Relaxed point defects in Ag6BaF12 (R-3m)

Each is one defect in a periodic cell, named by the atoms that it adds and removes. Nearby atoms may have rearranged, and its site needn't be the most stable one. Unless it was free, the lattice is the bulk crystal's, which may come from another functional.

F in place of one Ag atom (Ag23Ba4F49, charge -1, atomic moments summing to 1 μB), relaxed in r2SCAN:
76
Lattice="-5.5931 -9.6876 0 5.5931 -9.6876 0 0 -6.4584 10.2246" pbc="T T T"
F 2.928 -9.728 0.013
F 0 -8.044 0.001
Ag 0.015 -15.383 0.099
F 1.351 -13.777 0.135
Ba -5.515 -9.73 0.079
F -1.388 -5.639 0.132
F 1.396 -17.012 0.158
Ag 2.143 -11.767 0.196
F 4.332 -12.06 0.349
F -1.402 -8.837 2.314
Ag -2.133 -14.129 2.376
F -1.396 -12.141 2.4
F -4.234 -10.538 2.402
Ag -0.059 -10.493 2.356
F -0.019 -17.806 2.516
Ag 2.094 -14.152 2.498
F 1.312 -8.867 2.535
Ba -0.044 -6.462 2.524
F 2.706 -6.457 2.52
F 1.34 -4.084 2.468
F 4.193 -10.536 2.643
Ag 3.455 -8.504 2.627
F -0.051 -14.55 2.664
F 4.229 -13.75 2.72
F 1.342 -12.083 2.656
F -2.773 -6.517 2.667
Ag -3.498 -8.571 2.797
Ag 0.027 -2.432 2.805
F -1.089 -10.552 4.681
Ag -0.123 -16.865 4.969
Ba -0.007 -12.883 4.97
F -1.374 -7.323 5.006
F 0.002 -4.848 5.004
F 1.291 -18.263 5.124
F -1.458 -15.311 5.089
F 1.282 -15.306 5.109
Ag 3.447 -14.96 5.145
F -2.722 -12.983 5.144
Ag 3.492 -10.887 5.061
F 1.507 -10.403 5.081
F 1.385 -7.226 5.081
F -1.457 -18.514 5.165
Ag -3.529 -14.899 5.193
F 2.724 -12.874 5.152
Ag 0.034 -8.886 5.157
F -0.156 -21.101 5.259
F -3.219 -10.364 6.12
Ag -2.255 -11.778 7.155
F -0.054 -11.274 7.33
Ag -0.106 -23.442 7.546
Ba 0.241 -19.455 7.46
F -2.713 -19.386 7.586
Ag -3.486 -17.356 7.556
Ag 3.498 -17.409 7.649
F -1.345 -16.94 7.603
F 1.417 -16.938 7.633
F 4.107 -15.38 7.569
F -1.414 -13.697 7.649
F 1.349 -13.674 7.593
F -4.282 -15.341 7.726
F 4.138 -12.093 7.69
Ag 2.033 -11.663 7.702
Ag 0.014 -15.314 7.763
F -0.021 -8.078 7.781
F 1.325 -21.925 7.938
F 2.966 -19.309 8.377
F -1.307 -23.503 10.15
F -1.362 -20.257 10.111
Ag -2.047 -18.214 10.143
F 0.055 -17.82 10.068
F -2.8 -16.168 10.067
Ag -2.098 -14.108 10.125
Ag 2.123 -14.141 10.086
Ag -0.041 -10.497 10.09
F 1.416 -8.938 10.062
F 1.353 -12.096 10.16

Ag in place of one Ba atom (Ag49Ba7F96, charge -1), relaxed in r2SCAN:
152
Lattice="11.1863 -6.4584 -5.1123 -11.1863 -6.4584 -5.1123 0 12.9168 -5.1123" pbc="T T T"
Ag 0.004 -2.402 -12.768
F -1.406 -0.822 -12.802
F 1.409 -0.817 -12.804
Ag -2.059 1.191 -12.798
Ag 2.065 1.19 -12.797
F 0.005 1.619 -12.81
F -2.81 3.209 -12.795
F -1.37 -7.295 -10.292
F 1.375 -7.296 -10.294
F 0.003 -4.885 -10.318
Ag -2.098 -1.209 -10.318
Ag 2.096 -1.209 -10.317
F -4.232 2.442 -10.314
Ag 0 2.42 -10.326
F 4.239 2.443 -10.312
F -6.993 2.459 -10.292
F 7.002 2.463 -10.293
F -5.611 4.841 -10.287
F 5.623 4.843 -10.285
F 1.361 -10.534 -10.231
F -2.821 -3.231 -10.237
F 2.816 -3.226 -10.242
F 0.002 -1.609 -10.155
F -4.229 -0.847 -10.243
F 4.215 -0.829 -10.242
F 1.394 0.793 -10.151
F -1.379 4.093 -10.232
F 1.398 4.073 -10.231
F -8.526 6.455 -10.224
Ag 0.002 -8.915 -10.146
Ag -2.092 -5.269 -10.141
Ag 2.097 -5.27 -10.14
Ag -5.609 0.816 -10.144
F -1.389 0.792 -10.148
Ag 5.62 0.817 -10.144
Ag -3.507 4.437 -10.15
Ag 3.519 4.44 -10.149
Ag -7.717 4.467 -10.13
Ag 7.729 4.468 -10.133
Ag -2.098 -7.685 -7.761
Ag 2.091 -7.688 -7.761
F -6.978 -4.036 -7.751
F -4.21 -4.035 -7.754
Ag -0.003 -4.047 -7.763
F 4.211 -4.033 -7.752
F 6.981 -4.03 -7.752
Ag -7.7 2.015 -7.757
Ag -3.505 2.015 -7.76
Ag 3.5 2.018 -7.759
Ag 7.694 2.016 -7.756
Ag -5.604 5.653 -7.759
F -1.384 5.669 -7.755
F 1.389 5.67 -7.756
Ag 5.597 5.655 -7.759
F 2.811 -9.708 -7.685
F -4.223 -7.326 -7.696
F 4.209 -7.311 -7.696
F -9.812 -2.417 -7.65
F -1.38 -2.392 -7.679
F 1.398 -2.414 -7.676
F -5.599 -1.638 -7.744
F 5.604 -1.635 -7.743
F -8.425 -0.012 -7.667
F -2.786 -0.004 -7.684
Ba 0 -0.004 -7.682
F 2.789 -0.007 -7.681
F 8.427 -0.007 -7.671
F -9.822 2.376 -7.713
F -1.396 2.404 -7.686
F 1.381 2.38 -7.684
F 9.809 2.398 -7.714
F -6.993 7.304 -7.728
F -4.212 7.304 -7.669
F 4.227 7.324 -7.67
F 7.002 7.287 -7.731
F 0.004 8.061 -7.747
F -0.003 -8.065 -7.597
F -7.001 -7.287 -7.616
F 6.987 -7.313 -7.623
Ag -5.594 -5.661 -7.597
F -1.386 -5.675 -7.603
F 1.384 -5.675 -7.604
Ag 5.602 -5.661 -7.599
Ag -7.698 -2.033 -7.586
Ag -3.501 -2.027 -7.592
Ag 3.507 -2.024 -7.592
Ag 7.703 -2.031 -7.587
F -5.601 1.623 -7.607
F 5.596 1.623 -7.606
F -6.98 4.019 -7.6
F -4.214 4.025 -7.601
Ag 0.004 4.04 -7.603
F 4.214 4.026 -7.598
F 6.977 4.023 -7.603
Ag -2.092 7.681 -7.59
Ag 2.101 7.68 -7.591
F -2.809 9.703 -7.641
F 2.807 9.707 -7.644
Ag -7.734 -4.48 -5.22
Ag -3.524 -4.451 -5.209
Ag 7.723 -4.477 -5.22
Ag 3.517 -4.448 -5.211
Ag -5.622 -0.828 -5.204
F -1.389 -0.805 -5.208
F 1.392 -0.805 -5.211
Ag 5.613 -0.827 -5.205
F 0.001 1.596 -5.211
Ag -2.094 5.248 -5.212
Ag 2.09 5.245 -5.21
Ag -0.001 8.895 -5.201
F -2.786 -6.461 -5.131
Ba 0.001 -6.46 -5.119
F 2.786 -6.464 -5.123
F 8.52 -6.454 -5.116
F -5.634 -4.86 -5.075
F 5.624 -4.857 -5.074
F -1.399 -4.075 -5.116
F 1.385 -4.095 -5.116
F 9.799 -4.043 -5.12
F -7.004 -2.476 -5.056
F 6.997 -2.472 -5.057
F -4.208 0.814 -5.111
F 4.219 0.83 -5.111
F 6.973 0.842 -5.116
F -6.96 0.864 -5.116
Ba -5.593 3.224 -5.122
F -2.821 3.218 -5.12
F 2.825 3.22 -5.124
Ba 5.594 3.224 -5.12
F -0.002 4.865 -5.051
F -4.216 5.595 -5.123
F 4.202 5.618 -5.126
F -1.377 7.267 -5.054
F 1.377 7.266 -5.056
F 1.365 10.536 -5.108
F -1.34 10.565 -5.113
Ag 0.007 12.722 -5.058
F -4.244 -2.455 -5.033
F 4.236 -2.452 -5.03
Ag 0.003 -2.428 -5.033
Ag -2.091 1.2 -5.038
Ag 2.094 1.2 -5.036
Ba -5.591 -3.233 -2.561
Ba 5.592 -3.231 -2.56
Ag -2.068 -1.191 -2.559
Ag 2.063 -1.191 -2.557
F -1.41 0.812 -2.558
F 1.411 0.815 -2.561
Ba 0 6.449 -2.563
F -0.002 -1.627 -2.548
Ag -0.003 2.379 -2.541
F -1.364 4.057 -2.54
